Relaxed structures: Zn0.5625Cd0.4375Se/Zn0.8125Mg0.1875Se on Zn0.75Cd0.25Se(001)

Each layer is strained to the substrate's lattice, and an alloy is one quasirandom cell.

A superlattice of the two layers (Cd11Mg5Se48Zn32), relaxed in r2SCAN:
96
Lattice="8.1515 0 0 0 8.1515 0 0 0 34.7324" pbc="T T T"
Zn 0.035 0.029 0.692
Zn 4.04 0.037 0.661
Zn 0.045 4.033 0.732
Cd 4.038 4.044 0.727
Se 6.103 0.011 1.982
Se 2.048 0.106 2.1
Se 6.224 4.081 2.166
Se 1.935 3.961 2.29
Zn 2.021 1.962 3.692
Cd 6.119 1.978 3.721
Cd 2.025 6.175 3.704
Cd 6.125 6.192 3.712
Se 0.119 1.907 5.219
Se 3.949 1.924 5.202
Se 4.073 6.225 5.344
Se 0.001 6.224 5.364
Zn 0.035 0.038 6.786
Zn 4.027 0.044 6.783
Cd 0.047 4.02 6.769
Cd 4.026 4.03 6.77
Se 6.117 0.124 8.104
Se 2.02 0.008 8.236
Se 6.113 3.966 8.34
Se 2.036 4.083 8.471
Zn 2.016 1.979 9.717
Zn 6.137 1.971 9.709
Zn 2.015 6.188 9.723
Cd 6.146 6.194 9.717
Se 4.076 1.905 11.043
Se 0.002 2.01 11.135
Se 3.963 6.241 11.172
Se 0.12 6.124 11.267
Zn 0.031 0.033 12.594
Zn 4.031 0.043 12.611
Zn 0.044 4.026 12.571
Cd 4.035 4.031 12.572
Se 6.114 0.008 13.906
Se 2.022 0.121 14.038
Se 6.226 4.076 14
Se 1.928 3.953 14.134
Zn 1.996 2.003 15.603
Cd 6.141 2.008 15.607
Cd 2.006 6.144 15.577
Cd 6.149 6.153 15.591
Se 3.957 1.982 17.067
Se 0.108 2.034 17.164
Se 4.074 6.167 17.193
Se 0.007 6.11 17.281
Zn 0.028 0.033 18.574
Zn 4.041 0.037 18.555
Zn 0.034 4.041 18.605
Mg 4.048 4.036 18.564
Se 6.112 0.079 19.9
Se 2.031 0.008 19.998
Se 6.163 4.001 19.975
Se 1.993 4.069 20.07
Zn 2.016 2.012 21.418
Zn 6.136 2.01 21.394
Zn 2.014 6.141 21.404
Mg 6.135 6.141 21.357
Se 4.083 1.983 22.759
Se 8.146 2.03 22.824
Se 4.033 6.171 22.788
Se 0.041 6.117 22.855
Zn 0.009 0.005 24.216
Zn 4.067 0.008 24.212
Zn 0.01 4.066 24.225
Mg 4.068 4.072 24.212
Se 2.032 0.006 25.599
Se 6.12 0 25.587
Se 1.986 4.072 25.664
Se 6.168 4.076 25.652
Zn 2.017 2.015 27
Zn 6.136 2.014 26.998
Zn 2.015 6.137 27.001
Zn 6.136 6.137 26.999
Se 4.072 1.984 28.338
Se 4.076 6.169 28.348
Se 0.006 2.032 28.397
Se 0 6.118 28.408
Zn 0.005 0.007 29.773
Zn 4.065 0.008 29.778
Zn 0.01 4.067 29.783
Mg 4.071 4.069 29.786
Se 6.125 0.035 31.136
Se 6.174 4.035 31.206
Se 1.98 4.084 31.238
Se 2.02 8.143 31.168
Zn 2.003 2.015 32.565
Zn 6.153 2.012 32.571
Zn 2.001 6.136 32.6
Mg 6.161 6.133 32.638
Se 4.073 1.951 33.881
Se 0.009 2.037 34.009
Se 4.006 6.206 33.979
Se 0.085 6.102 34.117
